Relaxed crystal structures

Bi2Hf2S7 (P-3m1), relaxed in r2SCAN+rVV10:
{"group": "P-3m1", "cell": {"a": 3.778, "c": 21.518}, "sites": [["S", "1a", 0, 0, 0], ["Bi", "2d", "1/3", "2/3", 0.091], ["S", "2d", "1/3", "2/3", 0.8365], ["S", "2d", "1/3", "2/3", 0.3025], ["Hf", "2c", 0, 0, 0.3662], ["S", "2d", "1/3", "2/3", 0.5701]]}

Bi2Sc2Hf3S12 (C2/m), relaxed in r2SCAN+rVV10:
{"group": "C2/m", "cell": {"a": 14.91, "b": 3.726, "c": 16.437, "beta": 95.9}, "sites": [["Hf", "2a", 0, 0, 0], ["Hf", "4i", 0.6407, 0, 0.1551], ["Sc", "4i", 0.2805, 0, 0.3035], ["Bi", "4i", 0.8806, 0, 0.505], ["S", "4i", 0.1658, 0, 0.0534], ["S", "4i", 0.8068, 0, 0.2094], ["S", "4i", 0.4342, 0, 0.4031], ["S", "4i", 0.4748, 0, 0.1018], ["S", "4i", 0.1132, 0, 0.2565], ["S", "4i", 0.7329, 0, 0.4092]]}

Lu2Bi2Hf3S12 (C2/m), relaxed in r2SCAN+rVV10:
{"group": "C2/m", "cell": {"a": 15.205, "b": 3.768, "c": 16.231, "beta": 94.24}, "sites": [["Hf", "2a", 0, 0, 0], ["Hf", "4i", 0.6396, 0, 0.1516], ["Lu", "4i", 0.2859, 0, 0.2977], ["Bi", "4i", 0.8793, 0, 0.5053], ["S", "4i", 0.162, 0, 0.0481], ["S", "4i", 0.8042, 0, 0.1944], ["S", "4i", 0.4363, 0, 0.4037], ["S", "4i", 0.4774, 0, 0.1035], ["S", "4i", 0.1152, 0, 0.2555], ["S", "4i", 0.7361, 0, 0.4097]]}

Bi2Th5S13 (P-3m1), relaxed in r2SCAN+rVV10:
{"group": "P-3m1", "cell": {"a": 4.185, "c": 38.262}, "sites": [["S", "1a", 0, 0, 0], ["Bi", "2d", "1/3", "2/3", 0.047], ["S", "2d", "1/3", "2/3", 0.9183], ["S", "2d", "1/3", "2/3", 0.1585], ["Th", "2c", 0, 0, 0.1946], ["S", "2d", "1/3", "2/3", 0.7692], ["S", "2d", "1/3", "2/3", 0.3111], ["Th", "2c", 0, 0, 0.3473], ["S", "2d", "1/3", "2/3", 0.6165], ["S", "2d", "1/3", "2/3", 0.4638], ["Th", "1b", 0, 0, 0.5]]}

Bi2Hf5S13 (C2/m), relaxed in r2SCAN+rVV10:
{"group": "C2/m", "cell": {"a": 13.283, "b": 3.714, "c": 21.647, "beta": 71.11}, "sites": [["Hf", "2a", 0, 0, 0], ["Hf", "4i", 0.5406, 0, 0.1347], ["Hf", "4i", 0.0886, 0, 0.2683], ["Bi", "4i", 0.6197, 0, 0.4091], ["S", "4i", 0.139, 0, 0.0571], ["S", "4i", 0.6815, 0, 0.1908], ["S", "4i", 0.2294, 0, 0.3207], ["S", "4i", 0.4018, 0, 0.0773], ["S", "4i", 0.9453, 0, 0.2123], ["S", "4i", 0.4826, 0, 0.3474], ["S", "2c", 0, 0, 0.5]]}

Bi2Hf5S13 (P2/m), relaxed in r2SCAN+rVV10:
{"group": "P2/m", "cell": {"a": 5.976, "b": 3.713, "c": 21.815, "beta": 98.36}, "sites": [["Hf", "1a", 0, 0, 0], ["Hf", "2n", 0.0827, 0.5, 0.1449], ["Hf", "2m", 0.1843, 0, 0.2908], ["Bi", "2n", 0.2327, 0.5, 0.4386], ["S", "2m", 0.2942, 0, 0.0962], ["S", "2n", 0.3837, 0.5, 0.2404], ["S", "2m", 0.476, 0, 0.3843], ["S", "2n", 0.7893, 0.5, 0.0486], ["S", "2m", 0.8788, 0, 0.1947], ["S", "2n", 0.9524, 0.5, 0.337], ["S", "1c", 0, 0, 0.5]]}

Lu2Bi2Hf3S12 (C2/m), relaxed in r2SCAN+rVV10:
{"group": "C2/m", "cell": {"a": 33.818, "b": 3.769, "c": 8.161, "beta": 66.57}, "sites": [["Hf", "2a", 0, 0, 0], ["Hf", "4i", 0.5731, 0, 0.1425], ["Lu", "4i", 0.1478, 0, 0.2798], ["Bi", "4i", 0.7578, 0, 0.2358], ["S", "4i", 0.0182, 0, 0.2719], ["S", "4i", 0.5925, 0, 0.412], ["S", "4i", 0.2061, 0, 0.4461], ["S", "4i", 0.5549, 0, 0.8698], ["S", "4i", 0.1278, 0, 0.9986], ["S", "4i", 0.7044, 0, 1.0773]]}

Lu2Bi2Hf3S12 (C2/m), relaxed in r2SCAN+rVV10:
{"group": "C2/m", "cell": {"a": 27.926, "b": 3.733, "c": 12.241, "beta": 131.91}, "sites": [["Hf", "2a", 0, 0, 0], ["Hf", "4i", 0.5796, 0, 0.8989], ["Lu", "4i", 0.1722, 0, 0.824], ["Bi", "4i", 0.734, 0, 0.6321], ["S", "4i", 0.11, 0, 0.0826], ["S", "4i", 0.6993, 0, 0.0219], ["S", "4i", 0.47, 0, 0.8201], ["S", "4i", 0.0544, 0, 0.7296], ["S", "4i", 0.6425, 0, 0.6417], ["S", "4i", 0.1769, 0, 0.4389]]}
